Relaxed structures from a DFT study of Ti on Cu's site at the 1/2⟨110⟩ edge dislocation in Cu (Fm-3m)

They can include metastable forms and reference structures, such as a clean host or a free molecule. Learned potentials proposed many of the starting structures, and made any amorphous part.

The defect in the perfect supercell (Cu287Ti), relaxed in PBEsol with the first 48 atoms held:
288
Lattice="20.1574 0 0 10.0787 18.5157 0 0 0 8.7284" pbc="T T T"
Cu 5.039 6.172 0
Cu 7.559 6.172 0
Cu 10.079 6.172 0
Cu 12.598 6.172 0
Cu 8.819 2.057 0.727
Cu 16.378 8.229 0.727
Cu 18.898 8.229 0.727
Cu 21.417 8.229 0.727
Cu 18.898 14.401 0.727
Cu 7.559 4.115 1.455
Cu 10.079 4.115 1.455
Cu 17.638 10.287 1.455
Cu 20.157 10.287 1.455
Cu 8.819 0 2.182
Cu 6.299 6.172 2.182
Cu 8.819 6.172 2.182
Cu 11.339 6.172 2.182
Cu 18.898 12.344 2.182
Cu 15.118 8.229 2.91
Cu 17.638 8.229 2.91
Cu 20.157 8.229 2.91
Cu 22.677 8.229 2.91
Cu 8.819 4.115 3.637
Cu 18.898 10.287 3.637
Cu 5.039 6.172 4.364
Cu 7.559 6.172 4.364
Cu 10.079 6.172 4.364
Cu 12.598 6.172 4.364
Cu 8.819 2.057 5.092
Cu 16.378 8.229 5.092
Cu 18.898 8.229 5.092
Cu 21.417 8.229 5.092
Cu 18.898 14.401 5.092
Cu 7.559 4.115 5.819
Cu 10.079 4.115 5.819
Cu 17.638 10.287 5.819
Cu 20.157 10.287 5.819
Cu 8.819 0 6.546
Cu 6.299 6.172 6.546
Cu 8.819 6.172 6.546
Cu 11.339 6.172 6.546
Cu 18.898 12.344 6.546
Cu 15.118 8.229 7.274
Cu 17.638 8.229 7.274
Cu 20.157 8.229 7.274
Cu 22.677 8.229 7.274
Cu 8.819 4.115 8.001
Cu 18.898 10.287 8.001
Cu 0.021 0.037 0.009
Cu 2.533 0.006 0.004
Cu 5.046 0.002 0
Cu 7.561 0.001 0.001
Cu 10.077 0.001 0.001
Cu 12.592 0.001 0.001
Cu 15.104 0.004 0.004
Cu 17.616 0.034 0.009
Cu 7.559 12.332 0.007
Cu 10.081 12.331 0.007
Cu 12.6 12.343 0
Cu 15.121 12.344 0
Cu 17.639 12.343 -0.001
Cu 22.677 12.343 0
Cu 25.197 12.343 0.001
Cu 1.274 2.081 0.732
Cu 3.784 2.061 0.728
Cu 6.301 2.058 0.729
Cu 11.337 2.058 0.729
Cu 13.852 2.06 0.729
Cu 16.362 2.08 0.731
Cu 18.896 2.073 0.722
Cu 6.299 8.229 0.73
Cu 8.819 8.226 0.731
Cu 11.338 8.228 0.729
Cu 13.859 8.228 0.728
Cu 23.936 8.228 0.728
Cu 11.338 14.404 0.726
Cu 13.861 14.401 0.726
Cu 16.382 14.4 0.726
Cu 21.415 14.4 0.727
Cu 23.937 14.401 0.726
Cu 26.46 14.404 0.726
Cu 8.821 14.368 0.752
Cu 12.617 16.461 1.449
Cu 25.18 16.459 1.449
Cu 2.526 4.126 1.457
Cu 5.041 4.115 1.456
Cu 12.596 4.115 1.456
Cu 15.11 4.125 1.458
Cu 17.636 4.12 1.452
Cu 20.157 4.12 1.452
Cu 7.56 10.284 1.46
Cu 10.08 10.283 1.46
Cu 12.6 10.286 1.455
Cu 15.119 10.287 1.454
Cu 22.677 10.287 1.454
Cu 25.196 10.286 1.456
Cu 10.102 16.46 1.487
Cu 15.126 16.46 1.458
Cu 17.639 16.459 1.455
Cu 20.156 16.458 1.455
Cu 22.67 16.459 1.459
Cu 27.7 16.457 1.486
Cu 1.271 0.007 2.185
Cu 3.788 0.004 2.185
Cu 6.303 0.002 2.184
Cu 11.335 0.001 2.184
Cu 13.849 0.003 2.185
Cu 16.368 0.004 2.185
Cu 18.897 0 2.169
Cu 3.782 6.176 2.184
Cu 13.855 6.175 2.184
Cu 16.377 6.175 2.181
Cu 18.897 6.178 2.178
Cu 21.417 6.175 2.181
Cu 8.82 12.325 2.204
Cu 11.339 12.344 2.185
Cu 13.859 12.346 2.18
Cu 16.38 12.344 2.18
Cu 21.416 12.344 2.18
Cu 23.937 12.344 2.181
Cu 26.457 12.344 2.185
Cu 2.524 2.061 2.91
Cu 5.043 2.06 2.912
Cu 7.56 2.059 2.91
Cu 10.077 2.059 2.91
Cu 12.595 2.058 2.913
Cu 15.113 2.058 2.91
Cu 17.635 2.06 2.901
Cu 20.157 2.059 2.902
Cu 5.04 8.23 2.911
Cu 7.559 8.227 2.911
Cu 10.079 8.227 2.912
Cu 12.598 8.231 2.911
Cu 10.081 14.398 2.921
Cu 12.603 14.401 2.908
Cu 15.123 14.4 2.906
Cu 17.64 14.401 2.909
Cu 20.156 14.4 2.909
Cu 22.674 14.399 2.907
Cu 25.193 14.4 2.908
Cu 27.715 14.397 2.922
Cu 3.78 4.115 3.638
Cu 6.3 4.116 3.638
Cu 11.337 4.116 3.638
Cu 13.857 4.114 3.639
Cu 16.376 4.116 3.635
Cu 18.897 4.126 3.627
Cu 21.417 4.116 3.634
Cu 6.3 10.285 3.64
Cu 8.82 10.275 3.647
Cu 11.34 10.285 3.639
Cu 13.86 10.287 3.635
Cu 16.38 10.285 3.636
Cu 21.416 10.285 3.636
Cu 23.936 10.286 3.636
Cu 11.367 16.459 3.638
Cu 13.867 16.459 3.637
Cu 16.383 16.459 3.637
Cu 18.898 16.458 3.637
Cu 21.413 16.458 3.637
Cu 23.929 16.457 3.637
Cu 26.428 16.458 3.636
Cu 28.976 16.458 3.637
Cu 0.002 0.004 4.352
Cu 2.524 0.001 4.366
Cu 5.043 0.002 4.367
Cu 7.56 0.001 4.364
Cu 10.077 0 4.364
Cu 12.594 0.001 4.368
Cu 15.114 0 4.366
Cu 17.636 0.003 4.353
Cu 15.118 6.17 4.363
Cu 17.637 6.174 4.362
Cu 20.158 6.174 4.363
Cu 22.676 6.17 4.363
Cu 7.56 12.342 4.372
Cu 10.081 12.341 4.373
Cu 12.603 12.343 4.364
Cu 15.122 12.343 4.361
Cu 17.64 12.343 4.363
Cu 20.157 12.343 4.363
Cu 22.674 12.341 4.362
Cu 25.193 12.34 4.364
Cu 1.26 2.057 5.089
Cu 3.78 2.057 5.093
Cu 6.301 2.058 5.094
Cu 11.337 2.058 5.094
Cu 13.858 2.055 5.094
Cu 16.377 2.057 5.089
Cu 18.897 2.076 5.07
Cu 6.299 8.226 5.093
Cu 8.819 8.223 5.096
Cu 11.339 8.227 5.093
Cu 13.861 8.226 5.09
Cu 23.934 8.225 5.09
Cu 8.819 14.401 5.105
Cu 11.349 14.397 5.09
Cu 13.867 14.398 5.089
Cu 16.382 14.4 5.09
Cu 21.414 14.399 5.09
Cu 23.928 14.397 5.089
Cu 26.446 14.394 5.089
Cu 2.52 4.115 5.818
Cu 5.039 4.114 5.819
Cu 12.598 4.114 5.82
Cu 15.117 4.115 5.819
Cu 17.637 4.118 5.814
Cu 20.157 4.117 5.814
Cu 7.559 10.281 5.822
Cu 10.081 10.281 5.822
Cu 12.607 10.276 5.816
Cu 15.12 10.286 5.818
Cu 22.676 10.286 5.818
Cu 25.19 10.275 5.817
Cu 10.095 16.46 5.788
Cu 12.616 16.457 5.825
Cu 15.125 16.458 5.815
Cu 17.64 16.459 5.819
Cu 20.156 16.458 5.819
Cu 22.67 16.457 5.816
Cu 25.178 16.456 5.825
Cu 27.693 16.456 5.787
Cu 3.78 0 6.548
Cu 6.302 0.001 6.547
Cu 11.335 0.001 6.548
Cu 13.856 0 6.548
Cu 18.896 0.033 6.522
Cu 3.78 6.173 6.546
Cu 13.857 6.173 6.546
Cu 16.378 6.173 6.545
Cu 18.897 6.175 6.543
Cu 21.417 6.172 6.544
Cu 11.354 12.321 6.543
Cu 13.865 12.341 6.545
Cu 16.38 12.344 6.545
Cu 21.416 12.343 6.545
Cu 23.933 12.34 6.546
Cu 26.442 12.32 6.542
Cu 11.335 18.513 6.548
Cu 26.457 18.513 6.548
Cu 8.82 12.328 6.552
Cu 2.519 2.058 7.273
Cu 5.04 2.058 7.274
Cu 7.559 2.058 7.275
Cu 10.077 2.058 7.274
Cu 12.596 2.058 7.274
Cu 15.117 2.058 7.274
Cu 17.636 2.07 7.267
Cu 20.158 2.069 7.267
Cu 5.04 8.228 7.275
Cu 7.559 8.226 7.275
Cu 10.079 8.226 7.276
Cu 12.599 8.229 7.276
Cu 10.101 14.367 7.265
Cu 12.612 14.397 7.269
Cu 15.125 14.4 7.272
Cu 17.64 14.4 7.273
Cu 20.156 14.4 7.273
Cu 22.671 14.399 7.274
Cu 25.184 14.395 7.27
Cu 27.696 14.364 7.265
Cu 3.78 4.117 8
Cu 6.3 4.115 8.001
Cu 11.338 4.115 8.002
Cu 13.856 4.116 8.002
Cu 16.376 4.118 7.999
Cu 18.897 4.125 7.996
Cu 21.417 4.118 7.998
Cu 6.299 10.283 8.004
Cu 8.819 10.276 8.006
Cu 11.34 10.283 8.004
Cu 13.861 10.285 8.001
Cu 16.379 10.286 8.001
Cu 21.417 10.286 8.001
Cu 23.936 10.284 8.002
Cu 11.38 16.459 8.003
Cu 13.891 16.459 8.001
Cu 16.39 16.459 8
Cu 18.898 16.459 8.001
Cu 21.406 16.458 8.002
Cu 23.904 16.458 8.001
Cu 26.416 16.457 7.999
Ti 28.976 16.459 8.001
Cu 15.118 6.173 8.727
Cu 17.637 6.175 8.726
Cu 20.158 6.175 8.727
Cu 22.677 6.173 8.727
Cu 20.158 12.343 8.727
